Relaxed structures: Fm-3m BaTe(100) on Fd-3m Si(110)

5 cells of BaTe(100) on 6 of Si(110), with [031] along [001]; the film is strained by +3.8% and −2.1% in the plane and +0.1% along its normal. The learned potential PET-MAD placed the film on the substrate, for up to three pairs of terminations. DFT then relaxed up to 6 Å on each side of the interface, with the rest of the substrate held and the rest of the film rigid, and the same atoms of each slab alone.

The interface (30 Ba, 12 H, 144 Si and 30 Te atoms), relaxed in r2SCAN+rVV10:
216
Lattice="0 10.862 0 -11.5209 0 0 0 0 56" pbc="T T F"
H -11.513 2.223 6.649
H -7.673 2.223 6.649
H -3.832 2.223 6.649
H -9.589 4.58 6.649
H -5.749 4.58 6.649
H -1.909 4.58 6.649
H -11.513 7.654 6.649
H -7.673 7.654 6.649
H -3.832 7.654 6.649
H -9.589 10.011 6.649
H -5.749 10.011 6.649
H -1.909 10.011 6.649
Si -9.593 0.02 7.864
Si -5.753 0.02 7.864
Si -1.913 0.02 7.864
Si -11.513 1.355 7.865
Si -7.672 1.355 7.865
Si -3.832 1.355 7.865
Si -9.593 5.451 7.864
Si -5.753 5.451 7.864
Si -1.913 5.451 7.864
Si -11.513 6.786 7.865
Si -7.672 6.786 7.865
Si -3.832 6.786 7.865
Si -11.515 2.723 9.765
Si -7.675 2.723 9.765
Si -3.834 2.723 9.765
Si -9.594 4.077 9.764
Si -5.754 4.077 9.764
Si -1.914 4.077 9.764
Si -11.515 8.154 9.765
Si -7.675 8.154 9.765
Si -3.834 8.154 9.765
Si -9.594 9.508 9.764
Si -5.754 9.508 9.764
Si -1.914 9.508 9.764
Si -9.599 0.004 11.679
Si -5.758 0.004 11.679
Si -1.918 0.004 11.679
Si -11.517 1.359 11.677
Si -7.677 1.359 11.677
Si -3.836 1.359 11.677
Si -9.599 5.435 11.679
Si -5.758 5.435 11.679
Si -1.918 5.435 11.679
Si -11.517 6.79 11.677
Si -7.677 6.79 11.677
Si -3.836 6.79 11.677
Si -7.681 2.716 13.592
Si -3.84 2.716 13.592
Si 0 2.716 13.592
Si -9.601 4.073 13.592
Si -5.76 4.073 13.592
Si -1.92 4.073 13.592
Si -7.681 8.146 13.592
Si -3.84 8.146 13.592
Si 0 8.146 13.592
Si -9.601 9.504 13.592
Si -5.76 9.504 13.592
Si -1.92 9.504 13.592
Si -9.601 0 15.512
Si -5.76 0 15.512
Si -1.92 0 15.512
Si -7.681 1.358 15.512
Si -3.84 1.358 15.512
Si 0 1.358 15.512
Si -9.601 5.431 15.512
Si -5.76 5.431 15.512
Si -1.92 5.431 15.512
Si -7.681 6.789 15.512
Si -3.84 6.789 15.512
Si 0 6.789 15.512
Si -7.681 2.716 17.432
Si -3.84 2.716 17.432
Si 0 2.716 17.432
Si -9.601 4.073 17.432
Si -5.76 4.073 17.432
Si -1.92 4.073 17.432
Si -7.681 8.146 17.432
Si -3.84 8.146 17.432
Si 0 8.146 17.432
Si -9.601 9.504 17.432
Si -5.76 9.504 17.432
Si -1.92 9.504 17.432
Si -9.601 0 19.352
Si -5.76 0 19.352
Si -1.92 0 19.352
Si -7.681 1.358 19.352
Si -3.84 1.358 19.352
Si 0 1.358 19.352
Si -9.601 5.431 19.352
Si -5.76 5.431 19.352
Si -1.92 5.431 19.352
Si -7.681 6.789 19.352
Si -3.84 6.789 19.352
Si 0 6.789 19.352
Si -7.681 2.716 21.273
Si -3.84 2.716 21.273
Si 0 2.716 21.273
Si -9.601 4.073 21.273
Si -5.76 4.073 21.273
Si -1.92 4.073 21.273
Si -7.681 8.146 21.273
Si -3.84 8.146 21.273
Si 0 8.146 21.273
Si -9.601 9.504 21.273
Si -5.76 9.504 21.273
Si -1.92 9.504 21.273
Si -9.601 0 23.193
Si -5.76 0 23.193
Si -1.92 0 23.193
Si -7.681 1.358 23.193
Si -3.84 1.358 23.193
Si 0 1.358 23.193
Si -9.601 5.431 23.193
Si -5.76 5.431 23.193
Si -1.92 5.431 23.193
Si -7.681 6.789 23.193
Si -3.84 6.789 23.193
Si 0 6.789 23.193
Si -7.673 2.728 25.106
Si -3.842 2.716 25.113
Si -0.021 2.73 25.111
Si -5.757 4.079 25.107
Si -1.93 4.102 25.127
Si -3.847 8.143 25.13
Si -7.706 8.153 25.076
Si -9.614 9.504 25.083
Si -5.771 9.49 25.139
Si -1.912 9.477 25.096
Si -9.614 4.078 25.163
Si -11.511 8.118 25.175
Si -9.575 0.009 26.962
Si -7.646 1.348 26.99
Si -3.845 1.31 26.993
Si 0.001 1.296 26.997
Si -5.817 5.52 27.004
Si -7.729 6.844 27.001
Si -1.944 10.81 27.005
Si -9.617 5.444 27.129
Si -1.91 5.458 27.053
Si -3.857 6.796 27.085
Si -5.754 10.829 27.094
Si -0.004 6.823 27.214
Si -5.82 3.667 28.351
Si -0.116 2.946 28.629
Si -3.803 2.686 28.857
Si -7.848 8.104 28.922
Si -9.493 3.884 28.961
Si -2.016 4.175 29.005
Si -3.871 8.179 29.009
Si -11.478 8.506 28.953
Si -5.92 9.406 29.009
Si -9.507 9.758 28.982
Si -7.653 2.44 29.082
Si -1.962 9.687 29.053
Te -4.236 6.587 31.209
Ba -10.039 0.973 31.467
Te -6.284 10.596 31.453
Te -9.049 4.376 31.605
Ba -5.356 3.064 31.697
Ba -0.904 5.253 31.805
Te -11.17 8.373 31.762
Ba -7.689 7.484 31.946
Ba -2.968 9.768 31.996
Te -1.878 2.054 32.084
Te -9.922 0.892 35.195
Te -5.461 3.132 35.234
Ba -8.921 4.17 35.258
Te -0.832 5.309 35.338
Ba -4.233 6.363 35.297
Ba -11.161 8.542 35.277
Ba -6.532 10.703 35.255
Ba -1.913 2.026 35.363
Te -7.683 7.423 35.367
Te -3.097 9.598 35.406
Ba -10.009 0.925 38.797
Te -1.944 2.011 38.797
Ba -5.401 3.097 38.797
Te -8.857 4.183 38.797
Ba -0.792 5.269 38.797
Te -4.249 6.356 38.797
Ba -7.705 7.442 38.797
Te -11.161 8.528 38.797
Ba -3.096 9.614 38.797
Te -6.553 10.7 38.797
Te -10.009 0.925 42.309
Ba -1.944 2.011 42.309
Te -5.401 3.097 42.309
Ba -8.857 4.183 42.309
Te -0.792 5.269 42.309
Ba -4.249 6.356 42.309
Te -7.705 7.442 42.309
Ba -11.161 8.528 42.309
Te -3.096 9.614 42.309
Ba -6.553 10.7 42.309
Ba -10.002 0.924 45.826
Te -1.943 2.013 45.801
Ba -5.394 3.096 45.826
Te -8.855 4.185 45.801
Ba -0.786 5.269 45.826
Te -4.247 6.357 45.801
Ba -7.698 7.441 45.826
Te -11.16 8.53 45.801
Ba -3.09 9.613 45.826
Te -6.551 10.702 45.801
Ba -1.936 2.006 49.216
Ba -8.849 4.178 49.216
Ba -4.24 6.351 49.216
Ba -11.153 8.523 49.216
Ba -6.544 10.696 49.216
Te -9.999 0.921 49.302
Te -5.391 3.094 49.302
Te -0.782 5.266 49.302
Te -7.695 7.438 49.302
Te -3.087 9.611 49.302

The strained slab of Fm-3m BaTe(100) alone (30 Ba and 30 Te atoms), relaxed in r2SCAN+rVV10:
60
Lattice="0 10.862 0 -11.5209 0 0 0 0 30.72" pbc="T T F"
Te -2.013 1.986 6.612
Te -8.925 4.158 6.612
Te -4.317 6.331 6.612
Te -11.229 8.503 6.612
Te -6.621 10.675 6.612
Ba -10.078 0.898 6.698
Ba -5.47 3.071 6.698
Ba -0.861 5.243 6.698
Ba -7.774 7.415 6.698
Ba -3.166 9.588 6.698
Te -10.082 0.901 10.112
Ba -2.017 1.986 10.087
Te -5.473 3.074 10.112
Ba -8.93 4.159 10.087
Te -0.865 5.246 10.112
Ba -4.321 6.331 10.087
Te -7.778 7.418 10.112
Ba -11.234 8.504 10.087
Te -3.169 9.591 10.112
Ba -6.626 10.676 10.087
Ba -10.084 0.902 13.603
Te -2.019 1.989 13.603
Ba -5.476 3.075 13.603
Te -8.932 4.161 13.603
Ba -0.867 5.247 13.603
Te -4.323 6.333 13.603
Ba -7.78 7.42 13.603
Te -11.236 8.506 13.603
Ba -3.171 9.592 13.603
Te -6.628 10.678 13.603
Te -10.084 0.902 17.115
Ba -2.019 1.989 17.115
Te -5.476 3.075 17.115
Ba -8.932 4.161 17.115
Te -0.867 5.247 17.115
Ba -4.323 6.333 17.115
Te -7.78 7.42 17.115
Ba -11.236 8.506 17.115
Te -3.171 9.592 17.115
Ba -6.628 10.678 17.115
Ba -10.077 0.901 20.632
Te -2.018 1.99 20.607
Ba -5.469 3.074 20.632
Te -8.93 4.163 20.607
Ba -0.86 5.246 20.632
Te -4.322 6.335 20.607
Ba -7.773 7.419 20.632
Te -11.234 8.508 20.607
Ba -3.164 9.591 20.632
Te -6.626 10.68 20.607
Ba -2.011 1.984 24.022
Ba -8.923 4.156 24.022
Ba -4.315 6.329 24.022
Ba -11.228 8.501 24.022
Ba -6.619 10.673 24.022
Te -10.074 0.899 24.108
Te -5.465 3.071 24.108
Te -0.857 5.244 24.108
Te -7.77 7.416 24.108
Te -3.161 9.589 24.108
